Relaxed structures: P-4m2 Si3Ge(210) [diamond structure (310)] on P63mc BeO(10-10)

1 cell of Si3Ge(210) on 4 of BeO(10-10), with [001] along [1-210]; the film is strained by +1.0% and −2.2% in the plane and +0.6% along its normal. The learned potential PET-MAD placed the film on the substrate, for up to three pairs of terminations. DFT then relaxed up to 6 Å on each side of the interface, with the rest of the substrate held and the rest of the film rigid, and the same atoms of each slab alone.

The interface (Be56Ge13H6O56Si39), relaxed in r2SCAN+rVV10:
170
Lattice="5.3774 0 0 0 8.7324 0 0 0 53.76" pbc="T T F"
O 2.688 2.743 6.964
O 5.376 2.743 6.964
O 2.688 7.109 6.964
O 5.376 7.109 6.964
Be 2.687 4.226 7.187
Be 5.376 4.226 7.187
Be 2.687 8.592 7.187
Be 5.376 8.592 7.187
Be 1.344 2.197 7.598
Be 4.032 2.197 7.598
Be 1.344 6.563 7.598
Be 4.032 6.563 7.598
O 1.342 0.538 7.664
O 4.031 0.538 7.664
O 1.342 4.905 7.664
O 4.031 4.905 7.664
O 1.343 2.722 9.256
O 4.032 2.722 9.256
Be 1.344 4.351 9.287
Be 4.033 4.351 9.287
O 1.343 7.088 9.256
O 4.032 7.088 9.256
Be 1.344 8.717 9.287
Be 4.033 8.717 9.287
O 0 0.537 10.015
O 2.689 0.537 10.015
Be 0 2.193 10.008
Be 2.688 2.193 10.008
O 0 4.903 10.015
O 2.689 4.903 10.015
Be 0 6.559 10.008
Be 2.688 6.559 10.008
Be 0 0 11.569
Be 2.689 0 11.569
O 0 2.716 11.569
O 2.689 2.716 11.569
Be 0 4.366 11.569
Be 2.689 4.366 11.569
O 0 7.082 11.569
O 2.689 7.082 11.569
O 1.344 0.533 12.345
O 4.033 0.533 12.345
Be 1.344 2.183 12.345
Be 4.033 2.183 12.345
O 1.344 4.899 12.345
O 4.033 4.899 12.345
Be 1.344 6.549 12.345
Be 4.033 6.549 12.345
Be 1.344 0 13.898
Be 4.033 0 13.898
O 1.344 2.716 13.898
O 4.033 2.716 13.898
Be 1.344 4.366 13.898
Be 4.033 4.366 13.898
O 1.344 7.082 13.898
O 4.033 7.082 13.898
O 0 0.533 14.674
O 2.689 0.533 14.674
Be 0 2.183 14.674
Be 2.689 2.183 14.674
O 0 4.899 14.674
O 2.689 4.899 14.674
Be 0 6.549 14.674
Be 2.689 6.549 14.674
Be 0 0 16.226
Be 2.689 0 16.226
O 0 2.716 16.226
O 2.689 2.716 16.226
Be 0 4.366 16.226
Be 2.689 4.366 16.226
O 0 7.082 16.226
O 2.689 7.082 16.226
O 1.344 0.533 17.002
O 4.033 0.533 17.002
Be 1.344 2.183 17.002
Be 4.033 2.183 17.002
O 1.344 4.899 17.002
O 4.033 4.899 17.002
Be 1.344 6.549 17.002
Be 4.033 6.549 17.002
Be 1.343 0.013 18.561
Be 4.036 0.013 18.566
O 1.339 2.717 18.558
O 4.038 2.728 18.557
Be 1.345 4.36 18.557
Be 4.043 4.372 18.563
O 1.339 7.079 18.557
O 4.041 7.078 18.559
O 0.004 0.536 19.316
O 2.687 0.538 19.301
Be 2.699 2.165 19.299
Be 5.364 2.166 19.322
O 2.681 4.903 19.329
Be 5.375 6.548 19.318
Be 2.693 6.551 19.288
O 0.025 4.902 19.361
O 2.677 7.086 20.848
Be 2.7 0.037 20.947
O 0.003 2.734 20.938
O 2.674 2.733 20.862
Be 2.765 4.351 20.882
O 0.006 7.08 20.945
Be 5.367 0.036 20.976
Be 5.334 4.35 20.954
Be 1.349 2.048 21.39
Be 1.362 6.515 21.443
O 1.35 0.565 21.61
O 4.03 0.554 21.575
O 4.037 4.952 21.583
Be 4.006 6.501 21.571
Be 4.005 2.087 21.681
O 1.389 4.932 21.781
Si 1.807 4.762 23.534
Si 3.548 3.032 23.792
Ge 2.951 6.911 23.853
Si 5.269 4.279 24.837
Si 1.626 8.399 25.096
Ge 2.619 1.757 25.616
Si 4.07 6.063 25.793
Si 1.168 3.376 26.613
Si 5.339 7.818 26.642
Si 3.969 0.832 27.442
Ge 2.613 5.128 27.442
Si 5.274 2.552 28.376
Si 1.28 6.886 28.369
Si 3.978 4.298 29.22
Ge 2.603 8.664 29.218
Si 1.236 1.678 30.09
Si 5.293 6.045 30.09
Ge 2.603 3.425 30.959
Si 3.978 7.791 30.96
Si 5.293 0.805 31.831
Si 1.236 5.171 31.83
Si 3.978 2.552 32.7
Ge 2.603 6.918 32.699
Si 5.293 4.298 33.571
Si 1.236 8.664 33.571
Ge 2.603 1.679 34.439
Si 3.978 6.045 34.441
Si 1.236 3.424 35.311
Si 5.293 7.791 35.311
Si 3.978 0.805 36.181
Ge 2.603 5.171 36.18
Si 5.293 2.552 37.052
Si 1.236 6.917 37.051
Si 3.978 4.298 37.921
Ge 2.603 8.664 37.92
Si 1.236 1.678 38.792
Si 5.293 6.045 38.792
Ge 2.603 3.425 39.66
Si 3.978 7.791 39.662
Si 5.29 0.812 40.515
Si 1.224 5.169 40.536
Si 3.988 2.553 41.402
Ge 2.596 6.914 41.406
Si 1.234 8.686 42.243
Si 5.29 4.298 42.285
Ge 2.599 1.698 43.136
Si 3.967 6.031 43.149
Si 5.244 7.825 43.928
Si 1.222 3.422 44.034
Si 3.951 0.78 44.861
Ge 2.7 5.061 44.911
H 0.744 7.367 45.036
Si 0.144 2.26 45.771
H 1.993 6.094 45.771
H 3.078 0.193 45.919
H 3.67 4.369 45.855
H 1.196 1.42 46.408
H 4.988 3.134 46.843

The strained slab of P-4m2 Si3Ge(210) [diamond structure (310)] alone (Ge13H6Si39), relaxed in r2SCAN+rVV10:
58
Lattice="5.3774 0 0 0 8.7324 0 0 0 38.4" pbc="T T F"
Ge 3.071 7.015 7.595
Si 3.641 3.05 7.787
Si 2.148 4.805 8.008
Si 5.373 4.291 8.847
Si 1.745 8.327 9.086
Ge 2.694 1.727 9.598
Si 4.125 6.115 9.686
Si 1.261 3.366 10.626
Si 0.053 7.82 10.634
Si 4.064 0.836 11.432
Ge 2.72 5.137 11.405
Si 5.354 2.549 12.381
Si 1.363 6.879 12.353
Si 4.065 4.298 13.207
Ge 2.69 8.664 13.206
Si 1.322 1.678 14.078
Si 0.003 6.045 14.078
Ge 2.69 3.425 14.947
Si 4.065 7.791 14.948
Si 0.003 0.805 15.818
Si 1.322 5.171 15.818
Si 4.065 2.552 16.688
Ge 2.69 6.918 16.687
Si 0.003 4.298 17.559
Si 1.322 8.664 17.558
Ge 2.69 1.678 18.427
Si 4.065 6.045 18.428
Si 1.322 3.424 19.299
Si 0.003 7.791 19.299
Si 4.065 0.805 20.169
Ge 2.69 5.171 20.168
Si 0.003 2.552 21.04
Si 1.322 6.917 21.039
Si 4.065 4.298 21.909
Ge 2.69 8.664 21.908
Si 1.322 1.678 22.78
Si 0.003 6.045 22.78
Ge 2.69 3.425 23.648
Si 4.065 7.791 23.649
Si 0 0.811 24.503
Si 1.311 5.168 24.524
Si 4.075 2.553 25.39
Ge 2.683 6.914 25.394
Si 1.321 8.686 26.231
Si 5.377 4.297 26.273
Ge 2.686 1.698 27.124
Si 4.053 6.03 27.137
Si 5.331 7.825 27.916
Si 1.308 3.422 28.022
Si 4.038 0.78 28.849
Ge 2.786 5.061 28.899
H 0.83 7.366 29.024
Si 0.231 2.26 29.759
H 3.757 4.369 29.843
H 2.079 6.093 29.759
H 3.165 0.193 29.906
H 1.282 1.42 30.396
H 5.075 3.134 30.831
